Relaxed structures from a DFT study of N on O's site in a stack of amorphous SiO2 between W(110) electrodes with 1.8 more O per nm²

They can include metastable forms and reference structures, such as a clean host or a free molecule. Learned potentials proposed many of the starting structures, and made any amorphous part.

A periodic cell (NO87Si42W80), relaxed in r2SCAN:
210
Lattice="10.3903 0 0 -0.9665 10.9352 0 -0.2517 0.1854 28.5245" pbc="T T T"
W 7.131 3.389 0.018
W 1.358 10.17 0.01
W 9.158 10.746 0.044
W 4.732 1.213 0.05
W 9.82 2.62 0.059
W 1.864 4.658 0.075
W 6.979 6.098 0.089
W 1.532 7.488 0.072
W 9.413 8.01 0.089
W 4.07 9.526 0.076
W 3.519 0.289 2.211
W 0.89 0.926 2.223
W 8.609 1.634 2.181
W 5.96 2.348 2.226
W 3.313 3.003 2.221
W 0.64 3.656 2.215
W 8.388 4.356 2.21
W 5.7 5.057 2.209
W 3.067 5.749 2.215
W 0.412 6.391 2.231
W 8.145 7.076 2.199
W 5.471 7.798 2.228
W 2.825 8.49 2.228
W 0.173 9.142 2.248
W 7.888 9.822 2.194
W 5.236 10.541 2.26
W 7.164 3.338 4.446
W 9.581 5.398 4.429
W 7.402 0.61 4.471
W 4.748 1.294 4.479
W 2.101 1.965 4.455
W 9.818 2.648 4.467
W 4.494 4.033 4.465
W 1.85 4.706 4.451
W 6.924 6.063 4.454
W 4.256 6.771 4.452
W 1.619 7.439 4.471
W 9.344 8.133 4.458
W 6.682 8.804 4.453
W 4.007 9.515 4.483
W 1.368 10.177 4.478
W 9.096 10.863 4.459
W 0.631 3.68 6.64
W 0.876 0.944 6.726
W 8.614 1.653 6.726
W 3.304 2.995 6.703
W 8.36 4.358 6.698
W 5.719 5.065 6.676
W 3.037 5.744 6.737
W 0.39 6.406 6.696
W 8.137 7.117 6.657
W 5.45 7.788 6.658
W 2.815 8.456 6.726
W 0.186 9.117 6.713
W 7.915 9.865 6.684
W 5.227 10.533 6.747
W 3.555 0.255 6.755
W 5.958 2.311 6.75
W 1.987 1.982 8.833
W 1.781 4.684 8.848
W 9.599 5.374 8.787
W 6.678 8.748 8.787
W 9.77 2.693 8.942
W 7.176 3.369 8.888
W 4.515 3.962 8.942
W 6.899 6.101 8.852
W 4.163 6.761 8.897
W 9.344 8.127 8.901
W 1.448 10.103 8.898
W 9.122 10.788 8.869
W 7.361 0.595 9.034
W 4.077 9.401 8.977
W 4.724 1.331 9.071
W 1.566 7.485 9.217
O 3.009 0.688 10.069
N 3.326 5.197 10.178
O 0.443 1.523 10.38
O 6.299 4.653 10.374
O 8.249 2.498 10.523
O 4.369 2.875 10.764
Si 6.08 9.896 10.901
Si 7.546 7.784 10.957
O 1.392 7.521 11.16
O 9.213 7.684 11.241
O 4.438 9.578 11.338
Si 3.321 3.967 11.417
Si 6.984 5.568 11.609
O 1.887 3.271 11.699
Si 0.836 2.079 11.892
O 6.937 8.944 12.009
Si 8.405 3 12.095
O 8.152 4.595 12.195
Si 0.164 7.767 12.174
O 9.906 2.693 12.565
O 5.898 5.884 12.761
O 0.088 9.257 12.793
O 1.373 0.931 12.852
O 3.661 4.576 12.864
Si 3.992 9.931 12.867
O 2.45 10.286 12.949
O 7.42 2.249 13.108
O 5.798 0.304 13.237
O 0.211 6.72 13.439
Si 0.936 10.467 13.421
Si 4.824 5.223 13.756
O 4.401 8.753 13.88
Si 6.877 1.098 14.093
O 8.049 0.108 14.624
O 5.487 4.055 14.598
O 4.266 6.299 14.802
O 2.156 7.839 14.774
Si 0.753 7.053 14.943
Si 3.749 7.804 14.997
O 0.794 10.466 15.031
O 6.162 1.729 15.408
O -0.265 8.081 15.648
Si 5.982 3.267 15.883
O 0.987 5.833 15.96
Si 8.601 0.141 16.15
Si 0.001 9.595 16.146
O 7.457 3.842 16.255
O 8.938 10.2 16.38
O 8.973 1.66 16.474
O 4.137 8.325 16.469
O -0.311 3.868 16.889
Si 8.678 3.118 17.037
O 4.921 3.393 17.089
Si 0.915 4.841 17.23
O 6.523 10.512 17.154
O 2.363 4.128 17.328
O 0.849 9.594 17.512
Si 4.206 7.989 18.048
O 5.162 0.379 18.093
Si 3.643 3.506 18.087
O 4.863 6.525 18.225
Si 5.584 10.542 18.435
O 3.218 2.045 18.627
O 8.171 3 18.556
O 0.568 5.49 18.683
O 2.705 8.101 18.671
O 5.194 9.018 18.812
Si 1.525 9.202 18.917
Si 4.085 0.832 19.228
O 4.117 4.366 19.382
O 6.685 5.022 19.532
Si 5.168 5.592 19.517
O 2.15 10.535 19.585
O 7.246 0.344 19.703
Si 7.76 3.849 19.858
O 0.41 8.64 19.942
Si 0.236 5.06 20.219
O 9.121 4.501 20.411
O 4.949 1.287 20.524
O 1.334 3.964 20.716
Si 6.534 1.263 20.849
O 4.885 6.481 20.826
O 7.114 2.777 20.879
O 0.329 6.336 21.179
Si 0.246 7.924 21.388
O 4.093 8.76 21.994
Si 5.066 7.454 22.099
O 9.221 8.32 22.063
Si 1.927 3.642 22.193
O 6.804 0.594 22.289
O 2.849 2.311 22.296
O 6.635 7.808 22.25
O 1.48 8.299 22.348
O 2.389 10.721 22.581
O 2.833 4.876 22.683
O 9.254 1.428 22.846
Si 2.747 9.173 22.815
Si 7.93 8.386 23.031
O 0.647 3.41 23.172
Si 8.029 0.467 23.323
Si 2.823 1.084 23.369
O 4.575 6.679 23.417
O 7.599 9.901 23.441
O 1.254 0.939 23.821
Si 0.057 2.034 23.779
Si 3.759 5.384 23.895
O 4.866 4.292 24.345
O 8.246 7.59 24.41
O 2.974 8.894 24.39
O 3.739 1.269 24.696
O 7.544 0.967 24.796
O 7.341 3.581 24.929
O 2.825 5.748 25.142
O 9.722 2.374 25.198
Si 6.057 4.432 25.422
Si 8.133 2.3 25.497
O 6.527 5.982 25.558
Si 7.885 6.844 25.788
Si 2.554 8.858 25.931
Si 3.368 1.024 26.297
O 1.56 7.601 26.31
O 1.807 10.285 26.297
O 1.913 1.841 26.434
O 9.09 5.922 26.353
Si 2.199 5.993 26.62
O 3.891 8.572 26.841
O 5.558 3.876 26.859
O 7.941 2.308 27.136
O 7.54 7.863 27.064
O 7.289 10.574 27.366
W 9.395 5.503 28.247
W 1.784 2.159 28.309
W 7.086 0.81 28.516
W 4.257 4.324 28.493
W 4.078 6.977 28.517
W 6.453 9.068 28.504

A periodic cell (NO87Si42W80), relaxed in r2SCAN:
210
Lattice="10.3903 0 0 -0.9665 10.9352 0 -0.2517 0.1854 28.5245" pbc="T T T"
W 4.761 1.265 0.04
W 7.164 3.441 0.03
W 1.382 10.223 0.009
W 9.186 10.804 0.048
W 9.852 2.672 0.07
W 1.89 4.71 0.084
W 7.005 6.154 0.087
W 1.559 7.539 0.076
W 9.44 8.064 0.09
W 4.097 9.579 0.071
W 3.55 0.35 2.209
W 0.92 0.987 2.228
W 8.642 1.69 2.193
W 5.989 2.406 2.229
W 3.34 3.059 2.222
W 0.667 3.714 2.225
W 8.416 4.417 2.216
W 5.729 5.113 2.212
W 3.097 5.803 2.221
W 0.439 6.448 2.238
W 8.174 7.13 2.201
W 5.501 7.858 2.227
W 2.855 8.551 2.225
W 0.2 9.202 2.247
W 7.914 9.881 2.197
W 5.265 10.604 2.261
W 9.611 5.455 4.44
W 4.287 6.835 4.445
W 6.72 8.87 4.449
W 7.433 0.673 4.477
W 4.778 1.357 4.487
W 2.131 2.032 4.462
W 9.844 2.715 4.478
W 7.194 3.396 4.452
W 4.525 4.09 4.466
W 1.878 4.764 4.467
W 6.952 6.127 4.46
W 1.647 7.504 4.459
W 9.373 8.199 4.457
W 4.043 9.576 4.482
W 1.404 10.243 4.47
W 9.136 10.931 4.472
W 0.919 0.992 6.719
W 8.654 1.716 6.739
W 3.339 3.054 6.722
W 0.678 3.738 6.691
W 8.39 4.42 6.711
W 5.755 5.107 6.668
W 3.062 5.821 6.711
W 0.412 6.481 6.682
W 8.159 7.176 6.667
W 5.482 7.851 6.665
W 2.842 8.542 6.697
W 0.219 9.175 6.699
W 7.944 9.928 6.688
W 5.269 10.602 6.749
W 3.586 0.323 6.758
W 5.993 2.369 6.78
W 1.807 4.825 8.848
W 9.598 5.427 8.8
W 4.255 6.888 8.776
W 6.724 8.834 8.804
W 2.108 2.061 8.916
W 9.816 2.735 8.946
W 7.186 3.427 8.881
W 4.487 4.112 8.884
W 6.953 6.167 8.879
W 9.393 8.188 8.879
W 1.458 10.174 8.887
W 9.202 10.85 8.856
W 4.122 9.528 8.965
W 7.441 0.653 9.089
W 4.822 1.33 9.192
W 1.643 7.485 9.188
O 3.005 0.66 10.116
N 2.836 3.702 10.148
O 0.519 1.601 10.387
O 6.136 4.546 10.365
O 8.26 2.46 10.487
Si 7.591 7.79 10.919
Si 6.076 9.899 10.948
O 4.734 2.199 11.053
O 1.423 7.32 11.129
O 9.216 7.517 11.301
O 4.414 9.686 11.364
Si 6.921 5.503 11.496
Si 3.492 3.088 11.608
Si 0.782 1.816 12.021
O 6.922 8.873 12.009
Si 8.433 2.979 12.064
O 8.082 4.554 12.134
Si 0.21 7.49 12.179
O 2.234 2.391 12.365
O 9.976 2.79 12.493
O 3.931 4.223 12.668
O 5.883 5.93 12.657
O 0.695 0.43 12.81
O 0.219 8.909 12.896
Si 3.828 10.056 12.851
O 2.281 10.478 12.859
O 7.486 2.178 13.071
O 5.649 0.383 13.323
O 0.263 6.443 13.447
Si 0.779 10.299 13.413
Si 4.82 5.168 13.601
O 4.135 8.822 13.835
Si 6.824 1.124 14.093
O 3.961 6.253 14.401
O 6.959 10.994 14.622
O 5.59 4.304 14.693
Si 3.612 7.738 14.892
O 2.011 7.804 14.929
Si 0.656 6.922 14.965
O 0.731 10.339 15.027
O 6.166 1.865 15.375
O -0.429 7.951 15.577
Si 6.034 3.385 15.91
O 0.868 5.726 16.012
Si 8.555 0.105 16.114
Si -0.101 9.45 16.105
O 7.532 3.878 16.316
O 4.211 8.086 16.35
O 8.86 10.117 16.318
O 8.965 1.628 16.389
Si 8.694 3.038 17.078
O 4.954 3.444 17.112
O -0.251 3.713 17.089
O 6.509 10.531 17.172
Si 0.91 4.792 17.319
O 2.4 4.171 17.4
O 0.72 9.415 17.485
Si 4.216 7.879 17.953
O 5.146 0.331 18.081
Si 3.679 3.503 18.122
O 4.87 6.43 18.23
Si 5.555 10.481 18.432
O 2.706 8.043 18.545
O 3.237 2.026 18.604
O 8.099 2.839 18.562
O 0.553 5.501 18.741
O 5.181 8.935 18.709
Si 1.5 9.1 18.853
Si 4.051 0.772 19.197
O 4.156 4.305 19.455
O 6.717 4.959 19.542
Si 5.203 5.541 19.543
O 2.089 10.475 19.475
O 7.186 0.22 19.751
Si 7.738 3.733 19.854
O 0.459 8.524 19.945
Si 0.201 5.013 20.255
O 9.127 4.343 20.391
O 4.889 1.172 20.532
O 1.351 3.963 20.733
O 4.946 6.468 20.832
Si 6.474 1.173 20.868
O 7.046 2.692 20.877
O 0.198 6.272 21.249
Si 0.237 7.87 21.408
O 4.08 8.744 21.975
Si 5.084 7.461 22.095
O 9.234 8.368 22.067
Si 1.942 3.631 22.204
O 6.768 0.556 22.328
O 2.844 2.287 22.29
O 6.641 7.854 22.265
O 1.491 8.21 22.363
O 2.324 10.675 22.561
O 2.857 4.857 22.699
Si 2.731 9.139 22.805
O 9.225 1.457 22.855
Si 7.945 8.424 23.04
O 0.658 3.411 23.181
Si 8.012 0.485 23.346
Si 2.801 1.054 23.354
O 4.59 6.685 23.413
O 7.617 9.932 23.479
O 1.234 0.931 23.82
Si 0.049 2.039 23.779
Si 3.775 5.394 23.902
O 4.886 4.314 24.371
O 8.271 7.614 24.409
O 2.984 8.906 24.385
O 3.737 1.246 24.667
O 7.532 1.005 24.815
O 7.367 3.624 24.941
O 2.837 5.778 25.142
O 9.732 2.383 25.206
Si 6.083 4.471 25.437
Si 8.144 2.332 25.507
O 6.548 6.023 25.575
Si 7.91 6.884 25.794
Si 2.574 8.891 25.929
Si 3.39 1.051 26.281
O 1.582 7.636 26.318
O 1.824 10.316 26.3
O 1.949 1.889 26.428
O 9.114 5.964 26.364
Si 2.219 6.03 26.621
O 3.913 8.62 26.84
O 5.589 3.92 26.878
O 7.965 2.36 27.149
O 7.567 7.912 27.066
O 7.319 10.629 27.368
W 1.813 2.212 28.303
W 9.423 5.56 28.259
W 7.114 0.862 28.52
W 4.285 4.376 28.502
W 4.104 7.029 28.521
W 6.482 9.125 28.508

A periodic cell (NO87Si42W80), relaxed in r2SCAN:
210
Lattice="10.3903 0 0 -0.9665 10.9352 0 -0.2517 0.1854 28.5245" pbc="T T T"
W 7.39 0.644 0.012
W 7.188 3.412 0.043
W 4.38 6.808 0.017
W 6.76 8.904 0.003
W 1.413 10.191 0.028
W 4.786 1.227 0.052
W 9.87 2.645 0.083
W 1.919 4.677 0.098
W 7.035 6.118 0.111
W 1.587 7.507 0.098
W 9.466 8.03 0.108
W 4.127 9.541 0.086
W 9.216 10.768 0.067
W 3.579 0.317 2.227
W 0.951 0.954 2.246
W 8.671 1.66 2.208
W 6.015 2.374 2.24
W 3.373 3.027 2.243
W 0.702 3.682 2.243
W 8.451 4.382 2.238
W 5.763 5.082 2.235
W 3.126 5.773 2.244
W 8.208 7.097 2.221
W 5.532 7.825 2.245
W 7.948 9.847 2.215
W 0.471 6.415 2.259
W 2.884 8.516 2.25
W 0.231 9.167 2.268
W 5.296 10.569 2.28
W 7.464 0.643 4.487
W 4.812 1.325 4.5
W 2.165 2.002 4.489
W 9.89 2.675 4.5
W 7.236 3.367 4.476
W 4.562 4.059 4.491
W 1.913 4.734 4.49
W 9.652 5.424 4.46
W 6.989 6.098 4.474
W 4.32 6.8 4.474
W 1.681 7.472 4.492
W 9.413 8.159 4.485
W 6.754 8.834 4.47
W 4.071 9.545 4.499
W 1.433 10.21 4.498
W 9.168 10.897 4.485
W 0.949 0.965 6.749
W 3.375 3.027 6.741
W 0.701 3.725 6.719
W 8.425 4.388 6.699
W 5.796 5.094 6.69
W 3.107 5.78 6.749
W 0.471 6.433 6.735
W 8.219 7.141 6.695
W 5.522 7.828 6.674
W 2.877 8.495 6.736
W 0.253 9.153 6.733
W 7.974 9.899 6.699
W 3.622 0.29 6.775
W 8.689 1.674 6.753
W 6.022 2.348 6.787
W 5.3 10.564 6.759
W 4.271 6.842 8.799
W 6.759 8.803 8.818
W 2.056 2.007 8.901
W 9.824 2.684 8.929
W 7.27 3.427 8.879
W 9.726 5.4 8.915
W 7.001 6.142 8.854
W 9.395 8.222 8.925
W 1.513 10.147 8.924
W 9.209 10.798 8.912
W 4.608 4.072 9.003
W 2.069 4.659 9.022
W 4.14 9.48 8.986
W 7.436 0.643 9.091
W 4.806 1.354 9.092
W 1.682 7.458 9.247
O 3.075 0.704 10.11
N 0.756 5.706 10.126
O 6.312 4.695 10.343
O 0.476 1.482 10.384
O 8.249 2.459 10.511
O 4.521 2.805 10.693
Si 6.087 9.908 10.933
Si 7.608 7.806 10.982
Si 3.162 3.688 11.209
O 9.296 7.724 11.194
O 1.546 7.876 11.214
O 4.403 9.602 11.283
Si 6.995 5.587 11.613
Si 0.812 1.917 11.97
O 6.93 8.93 12.031
O 2.191 2.701 12.074
Si 8.425 2.99 12.08
O 8.108 4.567 12.196
Si 0.253 7.736 12.163
O 3.609 4.723 12.404
O 9.972 2.821 12.46
O 5.89 5.896 12.737
Si 3.862 9.991 12.786
O 0.907 0.672 12.948
O 2.327 10.427 12.866
O 0.049 9.105 12.985
O 5.733 0.334 13.132
O 7.499 2.185 13.105
O 0.267 6.625 13.388
Si 4.657 5.202 13.516
Si 0.841 10.394 13.483
O 4.237 8.794 13.787
Si 6.808 1.073 14.046
O 5.195 3.974 14.395
O 4.07 6.27 14.563
O 6.934 10.962 14.626
O 2.062 7.876 14.834
Si 0.684 7.036 14.919
Si 3.662 7.786 14.895
O 0.862 10.416 15.099
O 6.041 1.737 15.312
O -0.362 8.058 15.615
Si 5.786 3.286 15.714
O 0.918 5.816 15.94
Si 8.566 0.195 16.095
O 7.258 3.892 16.091
Si -0.048 9.562 16.14
O 8.881 1.763 16.262
O 8.932 10.289 16.286
O 4.187 8.237 16.351
Si 8.474 3.171 16.904
O 4.744 3.414 16.939
O 9.839 4.003 16.924
Si 0.786 4.844 17.217
O 6.588 10.621 17.222
O 2.175 4.018 17.307
O 0.713 9.515 17.553
Si 4.21 7.963 17.942
Si 3.526 3.479 18.011
O 5.17 0.39 18.091
O 4.852 6.501 18.167
O 7.907 2.935 18.398
Si 5.582 10.541 18.442
O 3.184 2.011 18.59
O 2.706 8.094 18.555
O 0.56 5.522 18.683
O 5.198 8.993 18.701
Si 1.51 9.151 18.896
Si 4.06 0.813 19.204
O 4.03 4.361 19.285
O 6.615 4.981 19.515
Si 5.105 5.563 19.461
O 2.139 10.497 19.534
O 7.188 0.251 19.786
Si 7.673 3.775 19.756
O 0.465 8.564 19.979
O 9.094 4.363 20.229
Si 0.178 5.023 20.186
O 4.89 1.265 20.526
O 1.302 3.965 20.715
O 7.081 2.73 20.834
O 4.83 6.452 20.779
Si 6.472 1.229 20.873
O 0.151 6.272 21.195
Si 0.214 7.863 21.415
O 4.062 8.712 21.986
Si 5.043 7.406 22.063
O 9.206 8.351 22.078
Si 1.892 3.597 22.181
O 6.617 7.755 22.22
O 6.72 0.63 22.349
O 2.789 2.245 22.264
O 1.467 8.168 22.388
O 2.308 10.638 22.57
O 2.823 4.798 22.711
Si 2.713 9.102 22.818
O 9.211 1.383 22.866
Si 7.89 8.371 23.02
O 0.608 3.364 23.154
Si 2.781 1.026 23.348
Si 7.966 0.453 23.352
O 4.568 6.621 23.382
O 7.491 9.869 23.437
O 1.221 0.896 23.834
Si 0.028 1.992 23.777
Si 3.752 5.344 23.902
O 4.868 4.277 24.394
O 8.228 7.585 24.404
O 2.98 8.87 24.396
O 3.722 1.231 24.658
O 7.527 0.957 24.84
O 7.352 3.577 24.953
O 2.824 5.752 25.143
O 9.723 2.348 25.207
Si 8.138 2.291 25.52
Si 6.073 4.432 25.451
O 6.547 5.981 25.591
Si 7.905 6.852 25.799
Si 2.583 8.863 25.943
Si 3.401 1.027 26.279
O 1.591 7.609 26.339
O 1.837 10.291 26.312
O 1.959 1.86 26.445
O 9.125 5.946 26.365
Si 2.215 5.998 26.627
O 5.595 3.877 26.898
O 3.922 8.589 26.852
O 7.578 7.877 27.08
O 7.982 2.324 27.164
O 7.345 10.595 27.388
W 1.838 2.179 28.319
W 9.443 5.525 28.259
W 4.301 4.346 28.519

A periodic cell (NO87Si42W80), relaxed in r2SCAN:
210
Lattice="10.3903 0 0 -0.9665 10.9352 0 -0.2517 0.1854 28.5245" pbc="T T T"
W 7.135 3.339 0.018
W 1.36 10.119 0.01
W 9.159 10.692 0.046
W 4.734 1.161 0.053
W 9.822 2.566 0.063
W 1.871 4.605 0.074
W 6.993 6.042 0.086
W 1.532 7.433 0.069
W 9.415 7.956 0.084
W 4.073 9.471 0.074
W 3.524 0.231 2.207
W 0.898 0.87 2.225
W 8.616 1.579 2.183
W 5.967 2.289 2.227
W 3.319 2.946 2.231
W 0.646 3.6 2.215
W 8.394 4.298 2.212
W 5.707 4.995 2.208
W 3.073 5.688 2.209
W 0.419 6.333 2.229
W 8.153 7.012 2.197
W 5.481 7.736 2.22
W 2.833 8.432 2.222
W 0.177 9.084 2.245
W 7.894 9.766 2.19
W 5.245 10.482 2.258
W 9.584 5.33 4.436
W 4.269 6.703 4.444
W 6.698 8.736 4.442
W 7.419 0.547 4.473
W 4.763 1.234 4.479
W 2.112 1.908 4.461
W 9.83 2.586 4.469
W 7.17 3.277 4.452
W 4.5 3.968 4.474
W 1.856 4.641 4.454
W 6.933 5.992 4.458
W 1.626 7.372 4.461
W 9.356 8.068 4.453
W 4.018 9.448 4.463
W 1.378 10.118 4.473
W 9.112 10.804 4.464
W 0.634 3.602 6.646
W 5.481 7.717 6.625
W 3.554 0.183 6.717
W 0.897 0.89 6.741
W 8.631 1.604 6.724
W 3.333 2.933 6.742
W 8.37 4.28 6.711
W 5.734 4.978 6.713
W 3.054 5.672 6.708
W 0.4 6.348 6.691
W 8.156 7.037 6.657
W 2.829 8.389 6.713
W 0.206 9.048 6.703
W 7.945 9.782 6.677
W 5.254 10.445 6.711
W 5.972 2.265 6.761
W 1.768 4.65 8.797
W 9.595 5.299 8.794
W 4.228 6.724 8.834
W 6.699 8.625 8.801
W 9.105 10.711 8.8
W 7.447 0.425 8.922
W 4.804 1.13 8.948
W 2.087 1.961 8.91
W 6.88 5.967 8.867
W 9.376 8.025 8.916
W 4.095 9.339 8.94
W 1.456 10.077 8.895
W 9.797 2.637 9.031
W 7.181 3.27 9.058
W 1.598 7.436 9.207
W 4.418 3.929 9.271
O 3.124 0.657 10.076
N 3.126 5.53 10.079
O 5.535 2.52 10.171
O 0.677 1.847 10.534
O 6.44 4.819 10.581
O 8.403 2.599 10.671
Si 6.106 9.879 10.866
Si 7.594 7.823 11.045
O 1.447 7.652 11.154
O 9.286 7.863 11.208
O 4.469 9.533 11.311
Si 3.234 4.358 11.411
Si 7.171 5.667 11.836
O 1.885 3.67 12.024
O 6.987 9.039 12.031
Si 0.99 2.331 12.066
Si 8.542 3.096 12.232
Si 0.231 7.963 12.16
O 8.418 4.71 12.274
O 3.725 5.228 12.697
O 0.177 9.481 12.732
O 9.987 2.678 12.788
Si 4.099 9.959 12.844
O 1.676 1.166 12.916
O 2.579 10.349 13.024
O 5.974 0.332 13.054
O 6.221 5.826 13.128
O 7.449 2.421 13.2
O 0.232 6.933 13.437
Si 1.065 10.63 13.439
Si 4.854 5.355 13.823
O 4.519 8.82 13.899
Si 6.901 1.163 14.051
O 5.067 3.939 14.536
O 8.066 0.192 14.626
O 2.251 7.894 14.757
Si 0.814 7.181 14.942
O 4.424 6.412 14.955
Si 3.838 7.906 15.032
O 0.863 10.585 15.043
O 6.035 1.696 15.322
O -0.171 8.215 15.69
Si 5.77 3.228 15.787
O 1.012 5.919 15.922
Si 8.622 0.269 16.147
O 7.239 3.87 16.105
Si 0.051 9.742 16.165
O 8.944 1.816 16.413
O 8.983 10.357 16.367
O 4.151 8.504 16.492
O 9.839 4.139 16.807
Si 8.505 3.262 16.929
O 4.778 3.344 17.049
Si 0.818 4.905 17.165
O 6.557 10.644 17.175
O 2.184 4.031 17.256
O 0.864 9.759 17.554
Si 3.503 3.51 18.037
O 5.158 0.462 18.119
Si 4.211 8.104 18.055
O 4.844 6.628 18.198
O 7.992 3.103 18.445
Si 5.595 10.64 18.443
O 0.587 5.533 18.65
O 3.145 2.07 18.672
O 2.704 8.193 18.668
O 5.215 9.112 18.824
Si 1.529 9.29 18.943
Si 4.077 0.9 19.26
O 3.979 4.463 19.266
O 6.577 5.064 19.53
Si 5.069 5.645 19.466
O 7.25 0.426 19.722
O 2.181 10.584 19.658
Si 7.69 3.917 19.799
O 0.404 8.697 19.942
Si 0.213 5.092 20.171
O 9.081 4.561 20.285
O 4.948 1.396 20.536
O 1.276 3.977 20.711
O 4.776 6.498 20.799
Si 6.532 1.343 20.861
O 7.137 2.845 20.875
O 0.298 6.363 21.14
Si 0.23 7.948 21.372
O 4.099 8.763 22.015
Si 5.038 7.431 22.085
O 9.205 8.331 22.059
Si 1.88 3.63 22.179
O 6.623 7.731 22.216
O 6.771 0.66 22.299
O 2.806 2.298 22.283
O 1.471 8.3 22.335
O 2.392 10.716 22.592
O 2.799 4.851 22.685
Si 2.74 9.165 22.818
O 9.245 1.375 22.852
Si 7.897 8.351 23.007
O 0.606 3.384 23.162
Si 7.995 0.444 23.319
Si 2.809 1.078 23.366
O 4.556 6.645 23.401
O 7.502 9.856 23.402
O 1.245 0.918 23.827
Si 0.04 2.001 23.778
Si 3.745 5.349 23.884
O 4.858 4.258 24.332
O 8.226 7.567 24.394
O 2.958 8.863 24.39
O 3.724 1.264 24.697
O 7.538 0.922 24.807
O 7.33 3.536 24.926
O 2.828 5.711 25.145
O 9.711 2.34 25.201
Si 6.048 4.394 25.411
Si 8.124 2.259 25.499
O 6.524 5.943 25.542
Si 7.881 6.806 25.771
Si 2.55 8.817 25.932
Si 3.363 0.991 26.296
O 9.088 5.882 26.338
O 1.558 7.558 26.312
O 1.809 10.247 26.3
O 1.898 1.79 26.44
Si 2.199 5.95 26.62
O 3.89 8.524 26.837
O 5.558 3.843 26.854
O 7.938 2.259 27.139
O 7.541 7.814 27.058
O 7.291 10.522 27.365
W 9.399 5.455 28.229
W 1.788 2.108 28.311
W 7.09 0.759 28.512
W 4.261 4.265 28.491
W 4.081 6.922 28.516
W 6.461 9.013 28.502
